Relaxed point defects in Sr3Sn2Se5 (C2/m)

Each is one defect in a periodic cell, named by the atoms that it adds and removes. Nearby atoms may have rearranged, and its site needn't be the most stable one. Unless it was free, the lattice is the bulk crystal's, which may come from another functional.

One Se vacancy (Se29Sn12Sr18), relaxed in r2SCAN+rVV10:
59
Lattice="10.0785 0 -7.113 21.413 10.883 -7.1127 21.413 -10.883 -7.1127" pbc="T T T"
Sr 44.062 -2.135 -17.764
Sr 44.098 2.268 -17.817
Se 41.537 2.253 -16.062
Se 37.75 -4.453 -15.994
Se 41.551 -2.164 -15.969
Se 37.744 0.123 -16.018
Se 37.824 4.267 -15.978
Sn 38.872 2.148 -14.31
Sr 31.479 -6.511 -14.198
Sr 35.229 -4.356 -14.225
Sr 35.25 -0.046 -14.221
Sr 35.291 4.366 -14.208
Sn 39.22 -2.243 -14.128
Se 29.026 -2.156 -12.482
Se 32.727 0.057 -12.465
Se 36.567 2.138 -12.5
Se 32.707 4.332 -12.508
Se 28.96 6.584 -12.549
Se 28.965 10.779 -12.466
Se 28.982 -6.493 -12.353
Se 36.512 -2.257 -12.393
Se 32.773 -4.389 -12.342
Se 28.898 2.289 -12.347
Sn 23.016 4.575 -10.867
Sn 26.091 6.331 -10.884
Sn 22.617 -4.228 -10.702
Sr 22.665 -0.024 -10.664
Sr 30.213 0.03 -10.668
Sr 26.337 2.241 -10.669
Sn 26.59 -6.545 -10.572
Sn 30.302 -4.53 -10.639
Sr 26.52 -2.222 -10.642
Sn 30.194 4.269 -10.63
Se 16.384 2.244 -8.956
Se 23.974 6.467 -9.045
Se 23.919 -2.25 -8.934
Se 20.178 -0.061 -8.85
Se 20.112 4.343 -8.914
Se 23.972 -10.717 -8.829
Se 23.969 -6.593 -8.804
Se 20.209 -4.314 -8.846
Se 16.379 -2.091 -8.751
Se 23.874 2.17 -8.822
Sn 13.626 2.205 -7.163
Sn 21.53 2.26 -7.156
Sr 21.424 6.497 -7.166
Sr 17.638 -4.359 -7.11
Sn 21.291 -2.135 -7.118
Sr 17.662 0.075 -7.077
Sr 17.682 4.377 -7.14
Sr 21.402 10.871 -7.109
Sn 14.125 -2.15 -7.034
Se 15.09 -4.268 -5.363
Se 11.37 2.138 -5.414
Se 11.331 -2.259 -5.259
Se 15.118 -0.087 -5.326
Sr 8.861 2.163 -3.58
Sr 8.761 -2.265 -3.515
Sr 5.06 -0.022 -3.543
